Relaxed structures: R-3m Sb2Te3(0001) on Pnma SrH2(001)

3 cells of Sb2Te3(0001) on 2 of SrH2(001), with [1-100] along [1-10]; the film is strained by +3.3% and −1.6% in the plane and −0.9% along its normal. The learned potential PET-MAD placed the film on the substrate, for up to three pairs of terminations. DFT then relaxed up to 6 Å on each side of the interface, with the rest of the substrate held and the rest of the film rigid, and the same atoms of each slab alone.

The interface (40 H, 18 Sb, 20 Sr and 27 Te atoms), relaxed in r2SCAN+rVV10:
105
Lattice="3.8313 6.319 0 -3.8313 6.319 0 0 0 60.48" pbc="T T F"
H -2.866 6.107 6.761
H 0.965 6.107 6.761
H -0.958 2.343 7.211
Sr -0.955 4.748 7.155
Sr 2.876 4.748 7.155
H -0.958 8.662 7.211
H 0.958 4.014 8.395
H 0.957 10.333 8.395
Sr 0.959 1.609 8.549
Sr 0.959 7.928 8.549
H -0.961 6.146 9.176
H 2.87 6.146 9.176
H -0.96 3.001 10.179
H -0.96 9.32 10.179
Sr -2.873 4.798 10.651
Sr 0.958 4.798 10.651
H -2.873 7.244 10.924
H 0.958 7.244 10.924
H -0.958 5.398 11.949
H 2.873 5.398 11.949
Sr -0.958 7.832 12.251
Sr 2.873 7.832 12.251
H 0.958 3.328 12.729
H 0.958 9.647 12.729
H -2.873 6.488 13.776
H 0.958 6.488 13.776
Sr -0.958 4.673 14.254
Sr -0.958 10.992 14.254
H -0.958 2.239 14.556
H -0.958 8.558 14.556
H 0.958 4.08 15.592
H 0.958 10.399 15.592
Sr 0.958 1.646 15.894
Sr 0.958 7.965 15.894
H -0.958 6.15 16.372
H 2.873 6.15 16.372
H -0.958 2.991 17.419
H -0.958 9.31 17.419
Sr -2.873 4.806 17.897
Sr 0.958 4.806 17.897
H -2.873 7.24 18.199
H 0.958 7.24 18.199
H -0.96 5.378 19.244
H 2.873 5.404 19.225
Sr -0.96 7.826 19.497
Sr 2.874 7.845 19.518
H 0.97 3.327 20.038
H 0.942 9.64 20.047
H -2.864 6.511 20.959
H 0.938 6.509 20.953
Sr -0.964 11.002 21.529
Sr -0.962 4.716 21.589
H -0.955 2.347 21.809
H -0.97 8.599 21.786
Sr 0.959 1.582 23.009
H 0.986 4.023 23.001
Sr 0.944 7.912 22.986
H 0.922 10.35 22.988
H 2.86 6.509 23.123
H -0.967 6.428 23.35
Te -0.932 3.838 25.825
Te 2.944 5.929 25.838
Te -0.871 8.107 25.964
Sb 0.3 1.758 27.591
Sb 0.439 5.927 27.585
Sb 0.416 10.21 27.575
Te 1.734 3.85 29.542
Te 1.744 8.048 29.524
Te -2.059 5.977 29.566
Sb -0.729 3.857 31.509
Sb 3.103 5.963 31.509
Sb -0.729 8.069 31.509
Te 0.561 1.747 33.194
Te 0.561 5.96 33.194
Te 0.561 10.172 33.194
Te 1.746 3.853 36.193
Te -2.085 5.959 36.193
Te 1.746 8.065 36.193
Sb -0.792 3.855 37.877
Sb 3.039 5.961 37.877
Sb -0.792 8.068 37.877
Te 0.517 1.747 39.834
Te 0.517 5.959 39.834
Te 0.517 10.172 39.834
Sb 1.826 3.856 41.793
Sb -2.006 5.963 41.793
Sb 1.826 8.069 41.793
Te -0.716 3.853 43.478
Te 3.115 5.96 43.478
Te -0.716 8.066 43.478
Te 0.469 1.746 46.477
Te 0.469 5.959 46.477
Te 0.469 10.171 46.477
Sb 1.762 3.855 48.16
Sb -2.069 5.961 48.16
Sb 1.762 8.068 48.16
Te -0.725 3.854 50.109
Te 3.106 5.96 50.109
Te -0.725 8.066 50.109
Sb 0.612 1.751 52.068
Sb 0.612 5.964 52.068
Sb 0.612 10.177 52.068
Te 1.919 3.852 53.744
Te -1.912 5.959 53.744
Te 1.919 8.065 53.744

The strained slab of R-3m Sb2Te3(0001) alone (18 Sb and 27 Te atoms), relaxed in r2SCAN+rVV10:
45
Lattice="3.8313 6.319 0 -3.8313 6.319 0 0 0 40.96" pbc="T T F"
Te -0.904 3.873 6.567
Te 2.927 5.979 6.571
Te -0.905 8.084 6.569
Sb 0.409 1.769 8.244
Sb 0.409 5.982 8.244
Sb 0.41 10.194 8.243
Te 1.737 3.874 10.206
Te -2.095 5.982 10.207
Te 1.737 8.088 10.206
Sb -0.741 3.877 12.158
Sb 3.09 5.983 12.158
Sb -0.741 8.089 12.158
Te 0.548 1.767 13.843
Te 0.548 5.98 13.843
Te 0.548 10.193 13.843
Te 1.733 3.873 16.842
Te -2.098 5.979 16.842
Te 1.733 8.085 16.842
Sb -0.805 3.875 18.526
Sb 3.027 5.981 18.526
Sb -0.805 8.088 18.526
Te 0.504 1.767 20.483
Te 0.504 5.98 20.483
Te 0.504 10.192 20.483
Sb 1.813 3.877 22.441
Sb -2.018 5.983 22.441
Sb 1.813 8.089 22.441
Te -0.729 3.874 24.127
Te 3.103 5.98 24.127
Te -0.729 8.086 24.127
Te 0.456 1.766 27.126
Te 0.456 5.979 27.126
Te 0.456 10.192 27.126
Sb 1.749 3.875 28.809
Sb -2.082 5.981 28.809
Sb 1.749 8.088 28.809
Te -0.738 3.874 30.758
Te 3.094 5.98 30.758
Te -0.738 8.086 30.758
Sb 0.599 1.772 32.717
Sb 0.599 5.984 32.717
Sb 0.599 10.197 32.717
Te 1.906 3.872 34.393
Te -1.925 5.979 34.393
Te 1.906 8.085 34.393
